Relaxed structures from a DFT study of the gas-phase protolysis Ru(EtCp)2 + HCl → Ru(EtCp)Cl + EtCpH; EtCpH: 1-ethylcyclopentadiene

They can include metastable forms and fragments. Learned potentials proposed many of the starting structures.

The products' complex (14 C, 1 Cl, 19 H and 1 Ru atoms, singlet), relaxed in ωB97X-D3(BJ):
35
pbc="F F F"
Ru -0.913 0.479 -0.155
C 1.855 -1.372 1.821
H 2.071 -0.556 1.114
H 1.831 -0.946 2.837
H 2.692 -2.085 1.78
C 0.538 -2.055 1.465
H 0.316 -2.853 2.198
H 0.612 -2.557 0.486
C -0.65 -1.139 1.404
C -2.063 -1.66 1.166
H -2.484 -2.113 2.086
C -2.699 -0.321 0.833
H -3.707 -0.205 0.432
C -2.054 0.671 1.614
H -2.44 1.655 1.881
C -0.752 0.15 1.966
H 0.025 0.693 2.504
C 2.392 -0.418 -1.933
H 3.084 0.171 -1.309
H 1.875 -1.148 -1.293
H 3 -0.972 -2.665
C 1.369 0.464 -2.642
H 1.876 1.178 -3.316
H 0.715 -0.16 -3.266
C 0.5 1.262 -1.713
C -0.866 1.68 -1.99
H -1.439 1.391 -2.869
C -1.316 2.495 -0.928
H -2.296 2.964 -0.845
C -0.266 2.535 0.051
H -0.292 3.083 0.993
C 0.861 1.808 -0.462
H 1.816 1.678 0.043
Cl -1.076 -1.408 -1.638
H -2.116 -2.388 0.35
